Relaxed crystal structures

Li4NbS2Cl3 (P63/mmc), relaxed in r2SCAN+rVV10:
{"group": "P6_3/mmc", "cell": {"a": 3.447, "c": 30.622}, "sites": [["Nb", "2b", 0, 0, 0.25], ["S", "4f", "1/3", "2/3", 0.1994], ["Li", "4e", 0, 0, 0.1459], ["Cl", "4f", "2/3", "1/3", 0.0977], ["Li", "4f", "1/3", "2/3", 0.0488], ["Cl", "2a", 0, 0, 0]]}

Nb3Cl8 (P3m1), relaxed in r2SCAN+rVV10:
{"group": "P3m1", "cell": {"a": 6.734, "c": 6.222}, "sites": [["Nb", "3d", 0.5284, 0.4716, 0.5], ["Cl", "1c", "2/3", "1/3", 0.7929], ["Cl", "1b", "1/3", "2/3", 0.2821], ["Cl", "3d", 0.1653, 0.8347, 0.7195], ["Cl", "3d", 0.8335, 0.1665, 0.2377]]}

Li4NbS2Cl3 (R-3m), relaxed in r2SCAN+rVV10:
{"group": "R-3m", "cell": {"a": 3.446, "c": 91.849}, "sites": [["Cl", "3a", 0, 0, 0], ["Li", "6c", 0, 0, 0.6827], ["S", "6c", 0, 0, 0.3672], ["Nb", "6c", 0, 0, 0.7174], ["S", "6c", 0, 0, 0.401], ["Li", "6c", 0, 0, 0.7522], ["Cl", "6c", 0, 0, 0.1015], ["Li", "6c", 0, 0, 0.4512], ["Cl", "6c", 0, 0, 0.8008], ["Li", "6c", 0, 0, 0.1504], ["Cl", "3b", 0, 0, 0.5]]}

Li4NbS2Cl3 (P-6m2), relaxed in r2SCAN+rVV10:
{"group": "P-6m2", "cell": {"a": 3.436, "c": 30.851}, "sites": [["Cl", "1c", "1/3", "2/3", 0], ["Li", "2g", 0, 0, 0.0486], ["S", "2i", "2/3", "1/3", 0.1017], ["Nb", "2g", 0, 0, 0.1519], ["S", "2i", "2/3", "1/3", 0.2022], ["Li", "2g", 0, 0, 0.2553], ["Cl", "2h", "1/3", "2/3", 0.3039], ["Li", "2g", 0, 0, 0.353], ["Cl", "2i", "2/3", "1/3", 0.4019], ["Li", "2g", 0, 0, 0.451], ["Cl", "1d", "1/3", "2/3", 0.5]]}

MgNbS2Cl (P3m1), relaxed in r2SCAN+rVV10:
{"group": "P3m1", "cell": {"a": 3.43, "c": 9.175}, "sites": [["Nb", "1a", 0, 0, 0.25], ["S", "1b", "1/3", "2/3", 0.0842], ["S", "1b", "1/3", "2/3", 0.4238], ["Mg", "1a", 0, 0, 0.6017], ["Cl", "1c", "2/3", "1/3", 0.7517]]}
